Relaxed crystal structures

Co5Pd3 (R-3m), relaxed in r2SCAN:
{"group": "R-3m", "cell": {"a": 2.621, "c": 50.687}, "sites": [["Co", "3a", 0, 0, 0], ["Co", "6c", 0, 0, 0.2557], ["Co", "6c", 0, 0, 0.3724], ["Pd", "3b", 0, 0, 0.5], ["Pd", "6c", 0, 0, 0.1195]]}

Co5Pd3 (P4/mmm), relaxed in r2SCAN:
{"group": "P4/mmm", "cell": {"a": 3.692, "c": 7.374}, "sites": [["Pd", "1a", 0, 0, 0], ["Pd", "1c", 0.5, 0.5, 0], ["Co", "4i", 0, 0.5, 0.2581], ["Pd", "1b", 0, 0, 0.5], ["Co", "1d", 0.5, 0.5, 0.5]]}

Co5Pd3 (P4/mmm), relaxed in r2SCAN:
{"group": "P4/mmm", "cell": {"a": 2.628, "c": 14.514}, "sites": [["Co", "1a", 0, 0, 0], ["Pd", "2h", 0.5, 0.5, 0.1301], ["Co", "2g", 0, 0, 0.2608], ["Co", "2h", 0.5, 0.5, 0.3696], ["Pd", "1b", 0, 0, 0.5]]}

Co5Pd3 (P4/nmm), relaxed in r2SCAN:
{"group": "P4/nmm", "origin": 2, "cell": {"a": 2.741, "c": 26.699}, "sites": [["Pd", "2c", 0.25, 0.25, 0.0385], ["Co", "2c", 0.25, 0.25, 0.8958], ["Pd", "2c", 0.25, 0.25, 0.1701], ["Pd", "2c", 0.25, 0.25, 0.7532], ["Co", "2c", 0.25, 0.25, 0.3124], ["Co", "2c", 0.25, 0.25, 0.6351], ["Co", "2c", 0.25, 0.25, 0.4192], ["Co", "2c", 0.25, 0.25, 0.5268]]}

Co5Pd3 (P4/mmm), relaxed in r2SCAN:
{"group": "P4/mmm", "cell": {"a": 2.781, "c": 12.949}, "sites": [["Pd", "1a", 0, 0, 0], ["Pd", "2h", 0.5, 0.5, 0.1532], ["Co", "2g", 0, 0, 0.2846], ["Co", "2h", 0.5, 0.5, 0.3895], ["Co", "1b", 0, 0, 0.5]]}

Co5Pd3 (P4/mmm), relaxed in r2SCAN:
{"group": "P4/mmm", "cell": {"a": 2.763, "c": 26.255}, "sites": [["Co", "1a", 0, 0, 0], ["Pd", "2h", 0.5, 0.5, 0.0661], ["Pd", "2g", 0, 0, 0.1428], ["Pd", "2h", 0.5, 0.5, 0.2189], ["Co", "2g", 0, 0, 0.2843], ["Co", "2h", 0.5, 0.5, 0.3368], ["Co", "2g", 0, 0, 0.3916], ["Co", "2h", 0.5, 0.5, 0.4457], ["Co", "1b", 0, 0, 0.5]]}

Co5Pd3 (P4/nmm), relaxed in r2SCAN:
{"group": "P4/nmm", "origin": 2, "cell": {"a": 2.749, "c": 53.143}, "sites": [["Pd", "2c", 0.25, 0.25, 0.0193], ["Co", "2c", 0.25, 0.25, 0.9477], ["Pd", "2c", 0.25, 0.25, 0.0852], ["Pd", "2c", 0.25, 0.25, 0.8761], ["Co", "2c", 0.25, 0.25, 0.1568], ["Pd", "2c", 0.25, 0.25, 0.8104], ["Pd", "2c", 0.25, 0.25, 0.2278], ["Pd", "2c", 0.25, 0.25, 0.7344], ["Co", "2c", 0.25, 0.25, 0.2981], ["Co", "2c", 0.25, 0.25, 0.6756], ["Co", "2c", 0.25, 0.25, 0.3517], ["Co", "2c", 0.25, 0.25, 0.6214], ["Co", "2c", 0.25, 0.25, 0.4056], ["Co", "2c", 0.25, 0.25, 0.5674], ["Co", "2c", 0.25, 0.25, 0.4595], ["Co", "2c", 0.25, 0.25, 0.5135]]}

Co5Pd3 (Cmmm), relaxed in r2SCAN:
{"group": "Cmmm", "cell": {"a": 8.354, "b": 5.966, "c": 4.152}, "sites": [["Pd", "2a", 0, 0, 0], ["Pd", "4h", 0.2453, 0, 0.5], ["Co", "2b", 0.5, 0, 0], ["Co", "4e", 0.25, 0.25, 0], ["Co", "4j", 0, 0.2671, 0.5]]}

Co5Pd3 (Pmmm), relaxed in r2SCAN:
{"group": "Pmmm", "cell": {"a": 2.765, "b": 5.588, "c": 12.917}, "sites": [["Co", "2m", 0, 0.2235, 0], ["Co", "2s", 0.5, 0, 0.1222], ["Co", "2t", 0.5, 0.5, 0.0968], ["Co", "4u", 0, 0.2801, 0.2146], ["Pd", "2n", 0, 0.2401, 0.5], ["Pd", "2s", 0.5, 0, 0.3381], ["Pd", "2t", 0.5, 0.5, 0.3534]]}
